Relaxed crystal structures

La3InSe6 (P21212), relaxed in r2SCAN:
{"group": "P2_12_12", "cell": {"a": 14.59, "b": 17.788, "c": 4.248}, "sites": [["La", "4c", 0.0353, 0.2211, 0.2455], ["La", "4c", 0.1911, 0.6418, 0.2444], ["La", "4c", 0.2475, 0.39, 0.2398], ["In", "2a", 0, 0, 0.9324], ["In", "2b", 0, 0.5, 0.7444], ["Se", "4c", 0.0199, 0.398, 0.2444], ["Se", "4c", 0.1038, 0.9103, 0.2657], ["Se", "4c", 0.1052, 0.1077, 0.7486], ["Se", "4c", 0.1148, 0.7434, 0.7462], ["Se", "4c", 0.1762, 0.282, 0.7427], ["Se", "4c", 0.1875, 0.5168, 0.7438]]}

La3GaTe6 (Cmc21), relaxed in r2SCAN:
{"group": "Cmc2_1", "cell": {"a": 12.574, "b": 15.485, "c": 7.502}, "sites": [["La", "8b", 0.1813, 0.0976, 0.45], ["La", "4a", 0, 0.4012, 0.3469], ["Ga", "4a", 0, 0.2015, -0.0087], ["Te", "8b", 0.3376, 0.034, 0.1478], ["Te", "8b", 0.1667, 0.264, 0.1602], ["Te", "4a", 0, 0.0416, 0.1291], ["Te", "4a", 0, 0.2194, 0.6427]]}

La3AlTe6 (P21212), relaxed in r2SCAN:
{"group": "P2_12_12", "cell": {"a": 15.441, "b": 18.856, "c": 4.506}, "sites": [["La", "4c", 0.0346, 0.2201, 0.2479], ["La", "4c", 0.193, 0.6416, 0.2432], ["La", "4c", 0.2439, 0.3925, 0.2433], ["Al", "2a", 0, 0, 0.9758], ["Al", "2b", 0, 0.5, 0.7438], ["Te", "4c", 0.0176, 0.4017, 0.2443], ["Te", "4c", 0.1038, 0.914, 0.2595], ["Te", "4c", 0.1007, 0.1003, 0.7578], ["Te", "4c", 0.1173, 0.7462, 0.7458], ["Te", "4c", 0.174, 0.2808, 0.745], ["Te", "4c", 0.1782, 0.5151, 0.7437]]}

Nd3InSe6 (P21212), relaxed in r2SCAN:
{"group": "P2_12_12", "cell": {"a": 14.392, "b": 17.641, "c": 4.153}, "sites": [["Nd", "4c", 0.0354, 0.2231, 0.2454], ["Nd", "4c", 0.1921, 0.6431, 0.2446], ["Nd", "4c", 0.2464, 0.3915, 0.2389], ["In", "2a", 0, 0, 0.9102], ["In", "2b", 0, 0.5, 0.7442], ["Se", "4c", 0.0199, 0.3972, 0.2442], ["Se", "4c", 0.103, 0.9093, 0.2651], ["Se", "4c", 0.1053, 0.1115, 0.7479], ["Se", "4c", 0.1164, 0.7446, 0.7462], ["Se", "4c", 0.1769, 0.2823, 0.7422], ["Se", "4c", 0.1894, 0.5178, 0.7436]]}

Ac3AlTe6 (P21212), relaxed in r2SCAN:
{"group": "P2_12_12", "cell": {"a": 15.599, "b": 19.339, "c": 4.743}, "sites": [["Ac", "4c", 0.0358, 0.215, 0.2549], ["Ac", "4c", 0.1884, 0.6412, 0.237], ["Ac", "4c", 0.2438, 0.391, 0.2411], ["Al", "2a", 0, 0, 0.9896], ["Al", "2b", 0, 0.5, 0.5808], ["Te", "4c", 0.0212, 0.3953, 0.2231], ["Te", "4c", 0.1048, 0.9178, 0.2592], ["Te", "4c", 0.1018, 0.0947, 0.7673], ["Te", "4c", 0.1164, 0.7481, 0.7451], ["Te", "4c", 0.1751, 0.2782, 0.7475], ["Te", "4c", 0.1673, 0.5138, 0.7297]]}

Y3InSe6 (Pnnm), relaxed in r2SCAN:
{"group": "Pnnm", "cell": {"a": 14.1, "b": 17.32, "c": 4.007}, "sites": [["Y", "4g", 0.2493, 0.107, 0], ["Y", "4g", 0.3115, 0.855, 0], ["Y", "4g", 0.4615, 0.275, 0], ["In", "2a", 0, 0, 0], ["In", "2c", 0, 0.5, 0], ["Se", "4g", 0.1113, 0.8819, 0], ["Se", "4g", 0.1137, 0.2533, 0], ["Se", "4g", 0.1821, 0.7139, 0], ["Se", "4g", 0.1927, 0.4799, 0], ["Se", "4g", 0.4037, 0.5879, 0], ["Se", "4g", 0.4797, 0.1048, 0]]}

Tb3InSe6 (Pnnm), relaxed in r2SCAN:
{"group": "Pnnm", "cell": {"a": 14.1, "b": 17.33, "c": 4.013}, "sites": [["Tb", "4g", 0.2496, 0.1066, 0], ["Tb", "4g", 0.3114, 0.8547, 0], ["Tb", "4g", 0.4611, 0.2752, 0], ["In", "2a", 0, 0, 0], ["In", "2c", 0, 0.5, 0], ["Se", "4g", 0.1114, 0.8822, 0], ["Se", "4g", 0.1134, 0.2531, 0], ["Se", "4g", 0.182, 0.7141, 0], ["Se", "4g", 0.1926, 0.4798, 0], ["Se", "4g", 0.4037, 0.5877, 0], ["Se", "4g", 0.479, 0.1048, 0]]}

Dy3InSe6 (Pnnm), relaxed in r2SCAN:
{"group": "Pnnm", "cell": {"a": 14.05, "b": 17.289, "c": 3.995}, "sites": [["Dy", "4g", 0.2497, 0.1069, 0], ["Dy", "4g", 0.3113, 0.8548, 0], ["Dy", "4g", 0.4613, 0.2749, 0], ["In", "2a", 0, 0, 0], ["In", "2c", 0, 0.5, 0], ["Se", "4g", 0.1113, 0.8817, 0], ["Se", "4g", 0.1137, 0.2533, 0], ["Se", "4g", 0.182, 0.714, 0], ["Se", "4g", 0.1932, 0.4797, 0], ["Se", "4g", 0.4034, 0.5883, 0], ["Se", "4g", 0.4792, 0.1051, 0]]}
